Relaxed surfaces of Na2Ge2Se5 (Cmcm)

Miller indices refer to the conventional cell with roughly a = 13.5 Å, b = 13.2 Å, c = 11.1 Å. A slab's termination, or an adsorbate's site, needn't be the most stable one. Unless it was free, the lattice is the bulk crystal's, which may come from another functional.

A (110) slab (16 Ge, 16 Na and 40 Se atoms), relaxed in r2SCAN+rVV10:
72
Lattice="9.4464 0 0 0 10.9908 0 0 0 32.403" pbc="T T F"
Na 3.499 2.748 7.975
Se 1.364 8.243 8.065
Se 6.603 2.748 8.234
Na 7.872 0.022 8.388
Se 1.175 0.98 8.374
Se 1.175 4.516 8.374
Na 7.872 5.474 8.388
Se 4.553 6.236 8.8
Se 4.553 10.251 8.8
Ge 2.218 6.367 9.214
Ge 2.218 10.12 9.214
Se 7.694 8.243 9.267
Ge 5.44 8.243 9.713
Ge 6.332 2.748 10.513
Na 0.609 2.748 10.828
Se 4.016 2.748 10.915
Se 7.424 0.82 11.405
Se 7.424 4.675 11.405
Se 1.749 6.344 11.556
Se 1.749 10.142 11.556
Se 5.21 8.243 12.07
Na 8.653 8.243 12.158
Ge 2.89 8.243 12.439
Ge 3.729 2.748 13.252
Ge 6.93 0.856 13.745
Se 1.494 2.748 13.721
Ge 6.93 4.639 13.745
Se 4.61 0.776 14.239
Se 4.61 4.72 14.239
Se 7.92 2.748 14.742
Se 7.908 6.474 14.699
Se 2.524 8.243 14.699
Se 7.908 10.013 14.699
Na 1.295 5.529 14.842
Na 1.295 10.958 14.842
Na 5.457 8.243 15.431
Na 3.678 2.748 16.972
Na 7.84 0.033 17.561
Na 7.84 5.462 17.561
Se 1.227 0.978 17.704
Se 6.611 2.748 17.704
Se 1.227 4.517 17.704
Se 1.215 8.243 17.661
Se 4.525 6.271 18.164
Se 4.525 10.215 18.164
Ge 2.205 6.351 18.658
Se 7.641 8.243 18.682
Ge 2.205 10.135 18.658
Ge 5.406 8.243 19.151
Ge 6.245 2.748 19.964
Na 0.482 2.748 20.245
Se 3.925 2.748 20.333
Se 7.386 0.849 20.847
Se 7.386 4.647 20.847
Se 1.711 6.316 20.998
Se 1.711 10.17 20.998
Se 5.119 8.243 21.488
Na 8.526 8.243 21.575
Ge 2.803 8.243 21.89
Ge 3.695 2.748 22.69
Se 1.441 2.748 23.136
Ge 6.917 0.871 23.189
Ge 6.917 4.624 23.189
Se 4.582 0.74 23.603
Se 4.582 4.755 23.603
Na 1.263 5.517 24.015
Se 7.96 6.475 24.029
Se 7.96 10.011 24.029
Na 1.263 10.969 24.015
Se 2.532 8.243 24.169
Se 7.771 2.748 24.338
Na 5.636 8.243 24.429

A (111) slab (16 Ge, 16 Na and 40 Se atoms), relaxed in r2SCAN+rVV10:
72
Lattice="9.4464 0 0 0.0778 14.4922 0 0 0 31.7367" pbc="T T F"
Se 6.882 9.491 8.087
Na 4.083 10.149 8.358
Se 7.631 5.919 9.158
Se 1.354 10.655 9.241
Ge 6.512 7.938 9.714
Se 4.174 7.588 9.908
Na 8.052 11.456 9.958
Se 8.115 2.385 10.493
Na 0.601 7.974 10.471
Se 4.681 11.791 10.758
Ge 7.149 4.385 10.931
Ge 2.342 11.581 11.104
Na 1.315 3.106 11.34
Se 4.8 4.007 11.292
Se 1.473 13.763 11.436
Se 7.422 8.866 11.729
Ge 3.902 6.146 11.767
Se 1.663 5.866 12.164
Se 7.849 12.903 12.476
Ge 5.599 12.654 12.795
Se 1.825 10.073 12.872
Se 8.049 5.203 12.978
Na 7.898 1.311 13.217
Se 4.625 0.28 13.349
Ge 7.032 7.268 13.463
Ge 2.371 14.422 13.535
Se 4.699 7.021 13.825
Se 1.338 1.953 14.038
Se 5.282 11.078 14.524
Na 3.823 3.781 14.579
Na 8.718 11.05 14.709
Ge 2.958 10.917 14.805
Na 1.37 7.236 14.856
Se 6.758 3.246 15.236
Se 1.839 12.956 15.335
Se 7.976 8.067 15.39
Se 1.315 4.625 16.347
Se 7.53 14.228 16.401
Se 2.533 9.446 16.501
Ge 6.333 1.775 16.931
Na 7.921 5.456 16.881
Na 0.573 1.642 17.028
Se 4.009 1.614 17.212
Na 5.468 8.911 17.158
Se 7.953 10.739 17.699
Se 4.592 5.671 17.912
Ge 6.998 12.763 18.202
Ge 2.259 5.424 18.274
Se 4.666 12.412 18.388
Na 1.393 11.382 18.52
Se 1.242 7.489 18.759
Ge 3.692 0.038 18.942
Se 7.466 2.619 18.865
Se 1.52 14.281 19.261
Se 7.628 6.827 19.572
Se 1.869 3.826 20.008
Ge 5.389 6.546 19.97
Se 7.895 13.421 20.3
Se 4.491 8.685 20.444
Na 7.976 9.587 20.397
Ge 6.949 1.111 20.633
Ge 2.142 8.308 20.806
Se 4.61 0.901 20.978
Se 1.176 10.307 21.244
Na 8.69 4.718 21.265
Na 1.239 1.237 21.779
Se 5.117 5.104 21.829
Ge 2.778 4.754 22.023
Se 7.937 2.037 22.496
Se 1.66 6.773 22.578
Na 5.208 2.543 23.379
Se 2.409 3.202 23.649

A (100) slab (16 Ge, 16 Na and 40 Se atoms), relaxed in r2SCAN+rVV10:
72
Lattice="10.9908 0 0 0 13.304 0 0 0 31.0078" pbc="T T F"
Na 0 0 8.218
Na 5.495 0 8.218
Se 2.748 0.745 8.44
Se 8.243 12.559 8.44
Se 6.288 2.018 10.196
Se 10.198 2.018 10.196
Se 0.792 11.286 10.196
Se 4.703 11.286 10.196
Ge 8.243 0.681 10.278
Ge 2.748 12.623 10.278
Na 2.748 3.163 10.424
Na 8.243 10.141 10.424
Se 8.243 4.772 11.957
Se 2.748 8.532 11.957
Se 2.748 0.767 12.134
Se 8.243 12.537 12.134
Ge 6.375 3.347 12.197
Ge 10.111 3.347 12.197
Ge 0.88 9.957 12.197
Ge 4.616 9.957 12.197
Se 1.009 4.604 12.273
Se 4.487 4.604 12.273
Se 6.504 8.701 12.273
Se 9.982 8.701 12.273
Ge 8.243 0.602 14.054
Na 0 6.652 14.091
Na 5.495 6.652 14.091
Ge 2.748 12.702 14.054
Se 6.325 2.001 14.156
Se 10.161 2.001 14.156
Se 0.83 11.303 14.156
Se 4.666 11.303 14.156
Na 2.748 3.377 14.512
Na 8.243 9.927 14.512
Se 8.243 5.946 15.085
Se 2.748 7.358 15.085
Se 2.748 0.706 15.923
Se 8.243 12.598 15.923
Na 8.243 3.275 16.496
Na 2.748 10.029 16.496
Na 0 0 16.916
Na 5.495 0 16.916
Se 0.83 4.651 16.852
Se 4.666 4.651 16.852
Se 6.325 8.653 16.852
Se 10.161 8.653 16.852
Ge 2.748 6.05 16.954
Ge 8.243 7.254 16.954
Se 6.504 2.048 18.735
Se 9.982 2.048 18.735
Se 1.009 11.256 18.735
Se 4.487 11.256 18.735
Ge 0.88 3.305 18.811
Ge 4.616 3.305 18.811
Ge 6.375 9.999 18.811
Ge 10.111 9.999 18.811
Se 8.243 5.885 18.874
Se 2.748 7.419 18.874
Se 2.748 1.88 19.05
Se 8.243 11.424 19.05
Na 8.243 3.489 20.584
Na 2.748 9.815 20.584
Ge 2.748 5.971 20.73
Ge 8.243 7.333 20.73
Se 0.792 4.634 20.811
Se 4.703 4.634 20.811
Se 6.288 8.67 20.811
Se 10.198 8.67 20.811
Se 8.243 5.907 22.568
Se 2.748 7.397 22.568
Na 0 6.652 22.79
Na 5.495 6.652 22.79

A (310) slab (24 Ge, 24 Na and 60 Se atoms), relaxed in r2SCAN+rVV10 with the first 68 atoms held:
108
Lattice="10.9908 0 0 0 21.053 0 0 0 32.2835" pbc="T T F"
Se 8.243 1.299 12.185
Se 2.748 10.057 12.349
Se 8.243 8.704 12.804
Na 2.748 13.075 12.843
Ge 0.86 20.115 12.937
Ge 4.636 20.115 12.937
Na 2.748 6.119 13.025
Se 6.296 4.596 13.168
Se 10.19 4.596 13.168
Se 2.748 18.775 13.387
Se 6.478 18.825 13.37
Se 10.008 18.825 13.37
Ge 8.243 3.254 13.489
Se 6.296 11.775 13.648
Se 10.19 11.775 13.648
Ge 2.748 2.204 13.842
Ge 8.243 10.512 14.203
Se 0.801 0.94 14.397
Se 4.694 0.94 14.397
Ge 2.748 9.461 14.556
Se 0.983 14.943 14.675
Se 4.513 14.943 14.675
Se 8.243 14.994 14.658
Se 0.801 8.119 14.877
Se 4.694 8.119 14.877
Na 8.243 6.597 15.02
Ge 6.355 13.654 15.108
Ge 10.131 13.654 15.108
Se 2.748 4.011 15.241
Na 8.243 20.693 15.203
Se 8.243 2.658 15.696
Se 2.748 11.417 15.86
Na 0 17.511 15.887
Na 5.495 17.511 15.887
Na 0 3.647 16.397
Na 5.495 3.647 16.397
Se 8.243 9.741 16.423
Se 2.748 18.499 16.588
Se 8.243 17.146 17.042
Na 2.748 0.464 17.081
Ge 0.86 7.504 17.175
Ge 4.636 7.504 17.175
Na 2.748 14.561 17.264
Se 6.296 13.039 17.407
Se 10.19 13.039 17.407
Se 2.748 6.164 17.626
Se 6.478 6.214 17.609
Se 10.008 6.214 17.609
Ge 8.243 11.696 17.727
Se 6.296 20.218 17.887
Se 10.19 20.218 17.887
Ge 2.748 10.646 18.08
Ge 8.243 18.954 18.442
Se 0.801 9.382 18.635
Se 4.694 9.382 18.635
Ge 2.748 17.903 18.795
Se 0.983 2.332 18.913
Se 4.513 2.332 18.913
Se 8.243 2.383 18.896
Se 0.801 16.561 19.115
Se 4.694 16.561 19.115
Ge 6.355 1.043 19.347
Ge 10.131 1.043 19.347
Na 8.243 15.039 19.258
Na 8.243 8.083 19.441
Se 2.748 12.453 19.479
Se 8.243 11.101 19.934
Se 2.748 19.859 20.098
Na 5.501 0.897 8.091
Na 10.985 0.897 8.091
Se 2.748 1.72 8.078
Se 8.243 0.225 8.609
Na 2.748 4.643 9.251
Se 6.288 3.364 9.451
Se 10.198 3.364 9.451
Ge 8.243 2.113 9.966
Se 8.243 6.537 10.234
Ge 2.748 0.941 10.268
Se 0.964 6.575 10.547
Se 4.532 6.575 10.547
Se 0.81 20.675 10.612
Se 4.685 20.675 10.612
Ge 6.369 5.276 10.899
Ge 10.117 5.276 10.899
Na 8.243 19.546 11.192
Se 2.748 2.89 11.586
Na 0.018 8.959 12.01
Na 5.478 8.959 12.01
Na 5.513 12.199 20.274
Na 10.973 12.199 20.274
Se 8.243 18.267 20.698
Na 2.748 1.611 21.091
Ge 0.873 15.882 21.385
Ge 4.622 15.882 21.385
Se 6.306 0.483 21.671
Se 10.18 0.483 21.671
Se 6.459 14.583 21.737
Se 10.027 14.583 21.737
Se 2.748 14.621 22.05
Ge 8.243 20.217 22.015
Ge 2.748 19.045 22.318
Se 0.792 17.794 22.833
Se 4.703 17.794 22.833
Na 8.243 16.515 23.033
Se 2.748 20.933 23.675
Se 8.243 19.437 24.206
Na 0.006 20.26 24.193
Na 5.49 20.26 24.193
